Relaxed surfaces of Ni3Si (P63/mmc)

Miller indices refer to the conventional cell with roughly a = 5.0 Å, c = 4.0 Å. A slab's termination, or an adsorbate's site, needn't be the most stable one. Unless it was free, the lattice is the bulk crystal's, which may come from another functional.

A (0001) slab (18 Ni and 6 Si atoms), relaxed in r2SCAN:
24
Lattice="4.9338 0 0 -2.4669 4.2728 0 0 0 23.865" pbc="T T F"
Ni 0 1.442 7.007
Si 2.467 1.424 7.004
Ni -1.219 3.552 7.007
Ni 1.219 3.552 7.007
Ni 1.238 0.714 8.971
Ni 3.696 0.714 8.971
Si 0 2.849 8.954
Ni 2.467 2.844 8.971
Ni 0 1.438 10.949
Si 2.467 1.424 10.931
Ni -1.222 3.554 10.949
Ni 1.222 3.554 10.949
Ni 1.245 0.719 12.916
Ni 3.689 0.719 12.916
Si 0 2.849 12.934
Ni 2.467 2.835 12.916
Ni 0 1.429 14.894
Si 2.467 1.424 14.911
Ni -1.229 3.558 14.894
Ni 1.229 3.558 14.894
Ni 1.248 0.721 16.858
Ni 3.685 0.721 16.858
Si 0 2.849 16.861
Ni 2.467 2.831 16.858

A (10-10) slab (18 Ni and 6 Si atoms), relaxed in r2SCAN:
24
Lattice="3.954 0 0 0 4.9338 0 0 0 25.3993" pbc="T T F"
Ni 2.965 2.467 7.082
Si 2.965 0 7.15
Ni 0.988 1.206 7.677
Ni 0.988 3.727 7.677
Ni 2.965 1.22 9.174
Ni 2.965 3.714 9.174
Si 0.988 0 9.844
Ni 0.988 2.467 9.855
Ni 2.965 0 11.268
Si 2.965 2.467 11.289
Ni 0.988 1.245 11.978
Ni 0.988 3.688 11.978
Ni 2.965 1.245 13.422
Ni 2.965 3.688 13.422
Ni 0.988 0 14.131
Si 0.988 2.467 14.11
Ni 2.965 2.467 15.544
Si 2.965 0 15.556
Ni 0.988 1.22 16.225
Ni 0.988 3.714 16.225
Ni 2.965 1.206 17.722
Ni 2.965 3.727 17.722
Si 0.988 0 18.249
Ni 0.988 2.467 18.317

A (20-21) slab (36 Ni and 12 Si atoms), relaxed in r2SCAN:
48
Lattice="4.9338 0 0 2.4669 8.9885 0 0 0 23.7022" pbc="T T F"
Ni 4.934 3.486 6.956
Si 2.467 3.739 7.092
Ni 3.705 8.162 7.062
Ni 6.163 8.162 7.062
Ni 2.467 1.387 7.222
Si 4.934 1.148 7.33
Ni 3.731 5.664 7.328
Ni 6.136 5.664 7.328
Si 2.467 7.125 8.803
Ni 1.223 2.669 8.885
Ni 3.71 2.669 8.885
Ni 4.934 7.133 8.884
Ni 1.234 0.258 9.192
Ni 3.7 0.258 9.192
Ni 2.467 4.749 9.238
Si 4.934 4.733 9.151
Ni 2.467 1.643 10.766
Si 4.934 1.644 10.76
Ni 3.715 6.141 10.752
Ni 6.153 6.141 10.752
Ni 2.467 8.213 11.025
Ni 1.221 3.722 11.087
Ni 3.712 3.722 11.087
Si 4.934 8.209 11.069
Ni 1.246 0.621 12.616
Ni 3.688 0.621 12.616
Si 4.934 5.122 12.633
Ni 2.467 5.118 12.677
Si 2.467 2.699 12.942
Ni 4.934 2.7 12.936
Ni 3.715 7.19 12.95
Ni 6.153 7.19 12.95
Ni 1.233 4.085 14.511
Ni 3.701 4.085 14.511
Ni 2.467 8.582 14.464
Si 4.934 8.598 14.551
Ni 1.243 1.673 14.817
Ni 3.69 1.673 14.817
Ni 4.934 6.198 14.818
Si 2.467 6.206 14.899
Si 2.467 3.194 16.372
Ni 3.731 7.667 16.374
Ni 6.136 7.667 16.374
Ni 4.934 2.956 16.481
Si 4.934 0.603 16.61
Ni 3.705 5.17 16.64
Ni 6.163 5.17 16.64
Ni 2.467 0.857 16.746

A (30-31) slab (48 Ni and 16 Si atoms), relaxed in r2SCAN:
64
Lattice="4.9338 0 0 2.4669 12.608 0 0 0 24.0536" pbc="T T F"
Ni 2.467 1.728 7.083
Si 4.934 1.718 7.149
Ni 3.676 12.277 7.108
Ni 6.191 12.277 7.108
Ni 4.934 7.684 7.677
Ni 3.735 9.881 7.732
Ni 6.133 9.881 7.732
Si 2.467 7.966 7.766
Ni 1.221 3.47 8.245
Ni 3.713 3.47 8.245
Ni 2.467 5.683 8.217
Si 4.934 5.474 8.364
Si 2.467 11.545 8.991
Ni 4.934 11.577 9.044
Ni 1.225 1.109 9.075
Ni 3.709 1.109 9.075
Ni 3.706 7.176 9.719
Ni 6.162 7.176 9.719
Si 4.934 9.244 9.679
Ni 2.467 9.27 9.758
Si 4.934 2.748 10.308
Ni 2.467 2.764 10.315
Ni 1.229 4.831 10.293
Ni 3.705 4.831 10.293
Ni 4.934 0.349 11.001
Si 2.467 0.378 11.032
Ni 3.721 10.872 11.029
Ni 6.147 10.872 11.029
Ni 2.467 6.386 11.744
Si 4.934 6.445 11.706
Ni 3.708 8.518 11.754
Ni 6.16 8.518 11.754
Ni 1.241 2.017 12.3
Ni 3.693 2.017 12.3
Si 2.467 4.091 12.348
Ni 4.934 4.15 12.309
Si 4.934 10.158 13.022
Ni 3.721 12.272 13.024
Ni 6.147 12.272 13.024
Ni 2.467 10.187 13.052
Si 2.467 7.788 13.745
Ni 4.934 7.772 13.739
Ni 1.238 5.705 13.761
Ni 3.696 5.705 13.761
Ni 4.934 1.266 14.296
Ni 1.239 3.36 14.334
Ni 3.695 3.36 14.334
Si 2.467 1.292 14.375
Ni 3.692 9.427 14.979
Ni 6.176 9.427 14.979
Ni 4.934 11.567 15.01
Si 2.467 11.599 15.063
Si 2.467 5.062 15.689
Ni 4.934 4.853 15.837
Ni 3.688 7.066 15.809
Ni 6.18 7.066 15.809
Ni 1.268 0.655 16.321
Ni 3.666 0.655 16.321
Si 4.934 2.57 16.288
Ni 2.467 2.852 16.376
Si 2.467 8.818 16.904
Ni 3.676 10.867 16.945
Ni 6.191 10.867 16.945
Ni 4.934 8.808 16.97
